Relaxed structures: I4/mmm NbGa3(101) on I-42d CdSnAs2(110)

6 cells of NbGa3(101) on 2 of CdSnAs2(110), with [1-3-1] along [1-11]; the film is strained by +0.1% and −3.5% in the plane and +1.5% along its normal. The learned potential PET-MAD placed the film on the substrate, for up to three pairs of terminations. DFT then relaxed up to 6 Å on each side of the interface, with the rest of the substrate held and the rest of the film rigid, and the same atoms of each slab alone.

The interface (44 As, 22 Cd, 72 Ga, 24 Nb and 22 Sn atoms), relaxed in r2SCAN+rVV10:
184
Lattice="7.3937 0 0 2.7411 14.0365 0 0 0 50.4" pbc="T T F"
As 2.459 6.305 6.859
As 7.526 13.323 6.859
As 7.243 2.714 7.128
As 4.917 9.732 7.128
Sn 6.97 0.182 7.719
Cd 2.219 3.846 7.715
Sn 4.644 7.2 7.719
Cd 7.287 10.865 7.715
Cd 1.462 6.981 9.248
Cd 6.529 13.999 9.248
As 3.746 2.615 9.45
Sn 6.2 3.55 9.378
As 6.321 6.177 9.41
As 8.813 9.633 9.45
Sn 3.874 10.568 9.378
As 3.995 13.195 9.41
As 7.421 2.658 11.548
As 2.559 6.132 11.55
As 5.094 9.677 11.548
As 7.626 13.15 11.55
Cd 7.38 0.013 11.596
Sn 2.511 3.5 11.577
Cd 5.054 7.031 11.596
Sn 7.579 10.518 11.577
Sn 3.697 0 13.727
As 3.737 2.616 13.708
Cd 6.231 3.509 13.727
As 6.294 6.157 13.747
Sn 1.371 7.018 13.727
As 8.805 9.634 13.708
Cd 3.904 10.527 13.727
As 3.968 13.175 13.747
Sn 0 0 15.891
As 7.434 2.616 15.911
Cd 2.534 3.509 15.891
As 2.597 6.157 15.872
Sn 5.067 7.018 15.891
As 5.108 9.634 15.911
Cd 7.601 10.527 15.891
As 7.664 13.175 15.872
As 6.271 6.125 18.036
As 3.945 13.143 18.036
Cd 3.697 0 18.055
As 3.76 2.648 18.075
Sn 6.231 3.509 18.055
Cd 1.371 7.018 18.055
As 8.828 9.666 18.075
Sn 3.904 10.527 18.055
Cd 0 0 20.22
As 7.457 2.648 20.2
Sn 2.534 3.509 20.22
As 2.574 6.125 20.239
Cd 5.067 7.018 20.22
As 5.131 9.666 20.2
Sn 7.601 10.527 20.22
As 7.642 13.143 20.239
Sn 3.697 0 22.384
As 3.737 2.616 22.364
Cd 6.231 3.509 22.384
As 6.294 6.157 22.403
Sn 1.371 7.018 22.384
As 8.805 9.634 22.364
Cd 3.904 10.527 22.384
As 3.968 13.175 22.403
Sn 4.948 7.064 24.442
Cd 7.544 10.514 24.52
As 7.755 13.146 24.473
Sn 0.064 0.047 24.551
As 7.467 2.659 24.564
Cd 2.597 3.472 24.562
As 2.487 6.159 24.585
As 5.041 9.661 24.626
Cd 3.916 0.09 26.632
As 6.061 6.228 26.612
As 4.186 13.085 26.582
As 3.843 2.694 26.739
Cd 8.537 7.237 26.672
Sn 6.307 3.609 26.779
As 8.737 9.831 26.79
Sn 3.872 10.474 26.854
Sn 1.763 3.645 28.161
Cd 4.257 6.735 28.419
As 8.094 13.404 28.862
Cd 3.843 14.027 28.948
As 4.825 9.259 29.104
Sn 7.987 10.753 29.149
As 1.627 6.41 29.241
As 6.212 3.834 29.598
Ga 6.173 12.85 30.376
Ga 7.842 8.054 30.507
Ga 3.178 10.334 30.469
Ga 6.51 0.928 30.593
Ga 2.211 2.992 30.657
Ga 4.96 5.574 30.663
Nb 7.74 5.189 31.314
Nb 3.252 7.56 31.301
Nb 6.184 9.994 31.283
Nb 9 12.275 31.443
Nb 1.802 0.592 31.6
Nb 4.832 2.916 31.555
Ga 4.336 11.987 32.117
Ga 4.53 0.305 32.244
Ga 3.019 4.926 32.214
Ga 5.989 7.335 32.157
Ga 7.55 2.639 32.294
Ga 8.858 9.655 32.29
Ga 8.677 7.027 33.047
Ga 4.177 9.403 33.017
Ga 7.032 11.767 33.058
Ga 2.864 2.295 33.235
Ga 5.788 4.685 33.169
Ga 9.972 13.998 33.164
Ga 1.128 4.338 34.033
Ga 4.044 6.68 33.968
Ga 6.931 9.017 33.996
Ga 2.479 11.354 34.029
Ga 5.374 13.658 34.042
Ga 5.591 1.971 34.055
Nb 0.917 1.674 34.934
Nb 3.855 4.033 34.923
Nb 6.789 6.376 34.887
Nb 2.312 8.687 34.883
Nb 5.224 11.018 34.902
Nb 8.13 13.353 34.955
Ga 2.121 6.067 35.745
Ga 5.025 8.392 35.739
Ga 7.946 10.725 35.746
Ga 3.662 1.365 35.782
Ga 6.586 3.72 35.767
Ga 3.475 13.059 35.773
Ga 6.389 1.07 36.648
Ga 1.916 3.41 36.648
Ga 4.838 5.749 36.648
Ga 7.759 8.088 36.648
Ga 3.287 10.428 36.648
Ga 6.208 12.767 36.648
Ga 1.719 0.763 37.533
Ga 4.64 3.103 37.533
Ga 7.562 5.442 37.533
Ga 3.09 7.782 37.533
Ga 6.011 10.121 37.533
Ga 8.932 12.461 37.533
Nb 4.451 0.457 38.41
Nb 7.373 2.797 38.41
Nb 2.9 5.136 38.41
Nb 5.822 7.476 38.41
Nb 8.743 9.815 38.41
Nb 4.271 12.154 38.41
Ga 7.187 0.157 39.28
Ga 2.715 2.497 39.28
Ga 5.636 4.836 39.28
Ga 8.557 7.176 39.28
Ga 4.085 9.515 39.28
Ga 7.006 11.854 39.28
Ga 5.427 2.202 40.188
Ga 0.955 4.541 40.188
Ga 3.876 6.881 40.188
Ga 6.798 9.22 40.188
Ga 2.325 11.559 40.188
Ga 5.247 13.899 40.188
Ga 0.752 1.907 40.991
Ga 3.673 4.246 40.991
Ga 6.595 6.586 40.991
Ga 2.122 8.925 40.991
Ga 5.044 11.264 40.991
Ga 7.965 13.604 40.991
Nb 3.49 1.601 41.922
Nb 6.412 3.941 41.922
Nb 1.94 6.28 41.922
Nb 4.861 8.62 41.922
Nb 7.782 10.959 41.922
Nb 3.31 13.298 41.922
Ga 6.157 1.402 42.884
Ga 1.685 3.741 42.884
Ga 4.606 6.08 42.884
Ga 7.528 8.42 42.884
Ga 3.055 10.759 42.884
Ga 5.977 13.099 42.884
Ga 1.276 1.315 43.551
Ga 4.198 3.654 43.551
Ga 7.119 5.993 43.551
Ga 2.647 8.333 43.551
Ga 5.568 10.672 43.551
Ga 8.49 13.012 43.551

The strained slab of I4/mmm NbGa3(101) alone (72 Ga and 24 Nb atoms), relaxed in r2SCAN+rVV10:
96
Lattice="7.3937 0 0 2.7411 14.0365 0 0 0 26.88" pbc="T T F"
Ga 6.519 0.889 6.964
Ga 2.047 3.229 6.964
Ga 4.969 5.568 6.964
Ga 7.89 7.908 6.964
Ga 3.418 10.247 6.964
Ga 6.339 12.586 6.964
Nb 1.795 0.648 7.881
Nb 4.717 2.988 7.881
Nb 7.638 5.327 7.881
Nb 3.166 7.667 7.881
Nb 6.087 10.006 7.881
Nb 9.009 12.345 7.881
Ga 4.492 0.372 8.534
Ga 7.414 2.711 8.534
Ga 2.942 5.051 8.534
Ga 5.863 7.39 8.534
Ga 8.784 9.729 8.534
Ga 4.312 12.069 8.534
Ga 7.209 0.099 9.52
Ga 2.736 2.438 9.52
Ga 5.658 4.778 9.52
Ga 8.579 7.117 9.52
Ga 4.107 9.457 9.52
Ga 7.029 11.796 9.52
Ga 5.541 2.026 10.402
Ga 1.069 4.365 10.402
Ga 3.99 6.705 10.402
Ga 6.912 9.044 10.402
Ga 2.439 11.384 10.402
Ga 5.361 13.723 10.402
Nb 0.903 1.706 11.342
Nb 3.824 4.046 11.342
Nb 6.746 6.385 11.342
Nb 2.273 8.725 11.342
Nb 5.195 11.064 11.342
Nb 8.116 13.404 11.342
Ga 3.626 1.402 12.148
Ga 6.548 3.741 12.148
Ga 2.075 6.081 12.148
Ga 4.997 8.42 12.148
Ga 7.918 10.76 12.148
Ga 3.446 13.099 12.148
Ga 6.352 1.108 13.058
Ga 1.88 3.447 13.058
Ga 4.802 5.787 13.058
Ga 7.723 8.126 13.058
Ga 3.251 10.466 13.058
Ga 6.172 12.805 13.058
Ga 1.683 0.801 13.944
Ga 4.604 3.14 13.944
Ga 7.526 5.48 13.944
Ga 3.053 7.819 13.944
Ga 5.975 10.159 13.944
Ga 8.896 12.498 13.944
Nb 4.415 0.495 14.82
Nb 7.336 2.834 14.82
Nb 2.864 5.174 14.82
Nb 5.786 7.513 14.82
Nb 8.707 9.852 14.82
Nb 4.235 12.192 14.82
Ga 7.151 0.195 15.691
Ga 2.678 2.534 15.691
Ga 5.6 4.874 15.691
Ga 8.521 7.213 15.691
Ga 4.049 9.553 15.691
Ga 6.97 11.892 15.691
Ga 5.391 2.239 16.598
Ga 0.919 4.579 16.598
Ga 3.84 6.918 16.598
Ga 6.762 9.258 16.598
Ga 2.289 11.597 16.598
Ga 5.211 13.937 16.598
Ga 0.716 1.944 17.402
Ga 3.637 4.284 17.402
Ga 6.558 6.623 17.402
Ga 2.086 8.963 17.402
Ga 5.008 11.302 17.402
Ga 7.929 13.642 17.402
Nb 3.454 1.639 18.333
Nb 6.376 3.978 18.333
Nb 1.903 6.318 18.333
Nb 4.825 8.657 18.333
Nb 7.746 10.996 18.333
Nb 3.274 13.336 18.333
Ga 6.121 1.439 19.294
Ga 1.649 3.779 19.294
Ga 4.57 6.118 19.294
Ga 7.492 8.457 19.294
Ga 3.019 10.797 19.294
Ga 5.941 13.136 19.294
Ga 1.24 1.352 19.961
Ga 4.162 3.692 19.961
Ga 7.083 6.031 19.961
Ga 2.611 8.37 19.961
Ga 5.532 10.71 19.961
Ga 8.454 13.049 19.961

The interface (44 As, 22 Cd, 72 Ga, 24 Nb and 22 Sn atoms), relaxed in r2SCAN+rVV10:
184
Lattice="7.3937 0 0 2.7411 14.0365 0 0 0 51.2" pbc="T T F"
As 2.459 6.305 6.864
As 7.526 13.323 6.864
As 7.243 2.714 7.133
As 4.917 9.732 7.133
Sn 6.97 0.182 7.723
Cd 2.219 3.846 7.719
Sn 4.644 7.2 7.723
Cd 7.287 10.865 7.719
Cd 1.462 6.981 9.252
Cd 6.529 13.999 9.252
Sn 6.2 3.55 9.382
As 6.321 6.177 9.414
Sn 3.874 10.568 9.382
As 3.995 13.195 9.414
As 3.746 2.615 9.454
As 8.813 9.633 9.454
Cd 7.38 0.013 11.601
As 7.421 2.658 11.552
Sn 2.511 3.5 11.581
As 2.559 6.132 11.554
Cd 5.054 7.031 11.601
As 5.094 9.677 11.552
Sn 7.579 10.518 11.581
As 7.626 13.15 11.554
Sn 3.697 0 13.732
As 3.737 2.616 13.712
Cd 6.231 3.509 13.732
Sn 1.371 7.018 13.732
As 8.805 9.634 13.712
Cd 3.904 10.527 13.732
As 6.294 6.157 13.751
As 3.968 13.175 13.751
Sn 0 0 15.896
As 7.434 2.616 15.915
Cd 2.534 3.509 15.896
As 2.597 6.157 15.876
Sn 5.067 7.018 15.896
As 5.108 9.634 15.915
Cd 7.601 10.527 15.896
As 7.664 13.175 15.876
As 6.271 6.125 18.04
As 3.945 13.143 18.04
Cd 3.697 0 18.06
As 3.76 2.648 18.079
Sn 6.231 3.509 18.06
Cd 1.371 7.018 18.06
As 8.828 9.666 18.079
Sn 3.904 10.527 18.06
Cd 0 0 20.224
As 7.457 2.648 20.204
Sn 2.534 3.509 20.224
As 2.574 6.125 20.243
Cd 5.067 7.018 20.224
As 5.131 9.666 20.204
Sn 7.601 10.527 20.224
As 7.642 13.143 20.243
Sn 3.697 0 22.388
As 3.737 2.616 22.369
Cd 6.231 3.509 22.388
As 6.294 6.157 22.407
Sn 1.371 7.018 22.388
As 8.805 9.634 22.369
Cd 3.904 10.527 22.388
As 3.968 13.175 22.407
Sn 0.015 0.005 24.549
Cd 7.577 10.484 24.538
As 7.701 13.124 24.463
As 7.469 2.628 24.564
Cd 2.558 3.53 24.555
As 2.56 6.168 24.559
Sn 5.056 6.977 24.567
As 5.087 9.595 24.592
Cd 3.705 0.045 26.532
As 3.805 2.649 26.707
Cd 8.676 7.044 26.713
As 8.766 9.677 26.745
Sn 3.863 10.518 26.712
As 3.984 13.132 26.664
Sn 6.28 3.433 26.751
As 6.222 6.104 26.764
As 7.723 2.379 28.738
Cd 4.652 7.03 28.684
As 7.656 13.3 28.719
As 2.34 5.854 28.839
Sn 7.499 10.678 28.826
Cd 2.876 13.672 29.035
Sn 2.881 3.266 29.104
As 4.96 9.892 29.08
Ga 3.967 11.875 30.742
Ga 6.883 14.031 30.892
Ga 6.923 2.647 31.006
Ga 8.532 9.915 31.113
Ga 2.069 5.696 31.232
Ga 5.56 7.634 31.154
Ga 4.166 3.271 31.786
Ga 1.293 0.839 32.007
Ga 7.001 5.513 32.047
Ga 2.723 8.02 32.101
Ga 5.613 10.296 32.081
Ga 8.602 12.562 32.142
Nb 4.367 5.882 32.92
Nb 5.907 1.175 32.966
Nb 1.42 3.575 32.96
Nb 7.33 8.214 32.997
Nb 2.832 10.562 33.038
Nb 5.745 12.884 32.988
Ga 3.23 1.536 33.606
Ga 6.095 3.802 33.734
Ga 4.608 8.526 33.781
Ga 7.499 10.85 33.787
Ga 3.061 13.203 33.762
Ga 1.627 6.177 33.872
Ga 0.496 1.772 34.641
Ga 3.426 4.091 34.614
Ga 6.31 6.459 34.675
Ga 1.866 8.8 34.702
Ga 4.778 11.154 34.701
Ga 7.675 13.492 34.687
Ga 5.109 2.115 35.544
Ga 8.023 4.436 35.556
Ga 3.585 6.796 35.561
Ga 6.507 9.142 35.574
Ga 9.413 11.494 35.575
Ga 4.963 13.851 35.55
Nb 6.853 0.105 36.454
Nb 2.378 2.45 36.455
Nb 5.293 4.783 36.458
Nb 8.22 7.116 36.47
Nb 3.757 9.458 36.471
Nb 6.671 11.801 36.474
Ga 4.113 0.409 37.32
Ga 7.035 2.749 37.32
Ga 2.562 5.088 37.32
Ga 5.484 7.428 37.32
Ga 8.405 9.767 37.32
Ga 3.933 12.106 37.32
Ga 1.395 0.717 38.202
Ga 4.316 3.057 38.202
Ga 7.238 5.396 38.202
Ga 2.766 7.736 38.202
Ga 5.687 10.075 38.202
Ga 8.608 12.415 38.202
Ga 6.065 1.024 39.087
Ga 1.592 3.364 39.087
Ga 4.514 5.703 39.087
Ga 7.435 8.043 39.087
Ga 2.963 10.382 39.087
Ga 5.884 12.721 39.087
Nb 3.332 1.323 39.916
Nb 6.253 3.662 39.916
Nb 1.781 6.002 39.916
Nb 4.702 8.341 39.916
Nb 7.623 10.68 39.916
Nb 3.151 13.02 39.916
Ga 0.572 1.637 40.853
Ga 3.493 3.976 40.853
Ga 6.415 6.316 40.853
Ga 1.942 8.655 40.853
Ga 4.864 10.995 40.853
Ga 7.785 13.334 40.853
Ga 5.19 2.018 41.715
Ga 8.111 4.357 41.715
Ga 3.639 6.697 41.715
Ga 6.56 9.036 41.715
Ga 9.482 11.375 41.715
Ga 5.009 13.715 41.715
Ga 2.477 2.293 42.741
Ga 5.399 4.632 42.741
Ga 8.32 6.972 42.741
Ga 3.848 9.311 42.741
Ga 6.769 11.65 42.741
Ga 9.691 13.99 42.741
Nb 4.246 0.23 43.387
Nb 7.167 2.569 43.387
Nb 2.695 4.909 43.387
Nb 5.616 7.248 43.387
Nb 8.538 9.588 43.387
Nb 4.065 11.927 43.387
Ga 1.574 0.47 44.345
Ga 4.495 2.809 44.345
Ga 7.417 5.148 44.345
Ga 2.944 7.488 44.345
Ga 5.866 9.827 44.345
Ga 8.787 12.167 44.345

The strained slab of I4/mmm NbGa3(101) alone (72 Ga and 24 Nb atoms), relaxed in r2SCAN+rVV10:
96
Lattice="7.3937 0 0 2.7411 14.0365 0 0 0 26.88" pbc="T T F"
Ga 3.66 0.913 6.841
Ga 6.518 3.305 6.912
Ga 2.027 5.681 6.925
Ga 5.009 7.964 6.894
Ga 7.899 10.339 6.905
Ga 3.414 12.689 6.905
Ga 1.185 1.008 7.632
Ga 4.055 3.308 7.629
Ga 6.969 5.676 7.619
Ga 2.542 8.033 7.616
Ga 5.436 10.346 7.632
Ga 8.349 12.714 7.618
Nb 5.955 1.165 8.591
Nb 1.472 3.507 8.586
Nb 4.391 5.834 8.585
Nb 7.325 8.18 8.574
Nb 2.846 10.521 8.58
Nb 5.76 12.851 8.589
Ga 3.208 1.45 9.446
Ga 6.123 3.795 9.475
Ga 1.653 6.138 9.482
Ga 4.573 8.469 9.466
Ga 7.494 10.814 9.471
Ga 3.02 13.154 9.473
Ga 0.479 1.774 10.322
Ga 3.392 4.112 10.324
Ga 6.317 6.452 10.316
Ga 1.845 8.793 10.319
Ga 4.762 11.132 10.325
Ga 7.686 13.471 10.32
Ga 5.134 2.075 11.195
Ga 8.056 4.414 11.196
Ga 3.588 6.755 11.197
Ga 6.507 9.094 11.194
Ga 9.428 11.433 11.194
Ga 4.958 13.776 11.193
Nb 6.877 0.04 12.078
Nb 2.407 2.379 12.078
Nb 5.327 4.72 12.077
Nb 8.247 7.059 12.077
Nb 3.777 9.397 12.076
Nb 6.698 11.736 12.076
Ga 4.136 0.345 12.952
Ga 7.057 2.685 12.952
Ga 2.585 5.024 12.952
Ga 5.506 7.364 12.952
Ga 8.428 9.703 12.952
Ga 3.955 12.042 12.952
Ga 1.418 0.654 13.833
Ga 4.339 2.993 13.833
Ga 7.261 5.332 13.833
Ga 2.788 7.672 13.833
Ga 5.71 10.011 13.833
Ga 8.631 12.351 13.833
Ga 6.087 0.96 14.719
Ga 1.615 3.3 14.719
Ga 4.536 5.639 14.719
Ga 7.458 7.979 14.719
Ga 2.985 10.318 14.719
Ga 5.907 12.658 14.719
Nb 3.354 1.259 15.548
Nb 6.275 3.598 15.548
Nb 1.803 5.938 15.548
Nb 4.724 8.277 15.548
Nb 7.646 10.616 15.548
Nb 3.174 12.956 15.548
Ga 0.594 1.573 16.484
Ga 3.516 3.913 16.484
Ga 6.437 6.252 16.484
Ga 1.965 8.591 16.484
Ga 4.886 10.931 16.484
Ga 7.808 13.27 16.484
Ga 5.212 1.954 17.347
Ga 8.134 4.293 17.347
Ga 3.661 6.633 17.347
Ga 6.583 8.972 17.347
Ga 9.504 11.312 17.347
Ga 5.032 13.651 17.347
Ga 2.5 2.229 18.373
Ga 5.421 4.568 18.373
Ga 8.343 6.908 18.373
Ga 3.87 9.247 18.373
Ga 6.792 11.587 18.373
Ga 9.713 13.926 18.373
Nb 4.268 0.166 19.019
Nb 7.19 2.505 19.019
Nb 2.717 4.845 19.019
Nb 5.639 7.184 19.019
Nb 8.56 9.524 19.019
Nb 4.088 11.863 19.019
Ga 1.596 0.406 19.977
Ga 4.518 2.745 19.977
Ga 7.439 5.085 19.977
Ga 2.967 7.424 19.977
Ga 5.888 9.763 19.977
Ga 8.81 12.103 19.977
